Relaxed structures: K2CdTe2

In K2CdTe2, every Cd atom was replaced by Mg or Ca. Each began in the structure of K2CdTe2, and the atoms and the lattice relaxed within its symmetry.

K2CdTe2 (Ibam), relaxed in r2SCAN+SOC:
{"group": "Ibam", "cell": {"a": 7.496, "b": 14.285, "c": 7.2}, "sites": [["Cd", "4a", 0, 0, 0.25], ["K", "8j", 0.1814, 0.3594, 0.5], ["Te", "8j", 0.2079, 0.1123, 0.5]]}

K2MgTe2 (Ibam), relaxed in PBEsol:
{"group": "Ibam", "cell": {"a": 7.539, "b": 14.031, "c": 6.962}, "sites": [["K", "8j", 0.1692, 0.3571, 0.5], ["Mg", "4a", 0, 0, 0.25], ["Te", "8j", 0.2055, 0.11, 0.5]]}

K2MgTe2 (Ibam), relaxed in r2SCAN+SOC:
{"group": "Ibam", "cell": {"a": 7.592, "b": 14.199, "c": 7.025}, "sites": [["K", "8j", 0.1693, 0.3563, 0.5], ["Mg", "4a", 0, 0, 0.25], ["Te", "8j", 0.2038, 0.109, 0.5]]}

K2CaTe2 (Ibam), relaxed in PBEsol:
{"group": "Ibam", "cell": {"a": 8.314, "b": 13.568, "c": 7.4}, "sites": [["Ca", "4a", 0, 0, 0.25], ["K", "8j", 0.1388, 0.3562, 0.5], ["Te", "8j", 0.2252, 0.1088, 0.5]]}

K2CaTe2 (Ibam), relaxed in r2SCAN+SOC:
{"group": "Ibam", "cell": {"a": 8.364, "b": 13.787, "c": 7.493}, "sites": [["Ca", "4a", 0, 0, 0.25], ["K", "8j", 0.1395, 0.356, 0.5], ["Te", "8j", 0.2236, 0.109, 0.5]]}

K2MgTe2 (Ibam), held on the lattice of K2CdTe2, relaxed in r2SCAN:
{"group": "Ibam", "cell": {"a": 7.501, "b": 14.279, "c": 7.196}, "sites": [["K", "8j", 0.1727, 0.3556, 0.5], ["Mg", "4a", 0, 0, 0.25], ["Te", "8j", 0.2021, 0.1082, 0.5]]}

K2MgTe2 (Ibam), held on the lattice of K2CdTe2, relaxed in PBEsol:
{"group": "Ibam", "cell": {"a": 7.416, "b": 14.099, "c": 7.134}, "sites": [["K", "8j", 0.1732, 0.3562, 0.5], ["Mg", "4a", 0, 0, 0.25], ["Te", "8j", 0.2038, 0.1095, 0.5]]}

K2MgTe2 (Ibam), held on the lattice of K2CdTe2, relaxed in r2SCAN+SOC:
{"group": "Ibam", "cell": {"a": 7.5, "b": 14.282, "c": 7.197}, "sites": [["K", "8j", 0.1727, 0.3555, 0.5], ["Mg", "4a", 0, 0, 0.25], ["Te", "8j", 0.2021, 0.1082, 0.5]]}
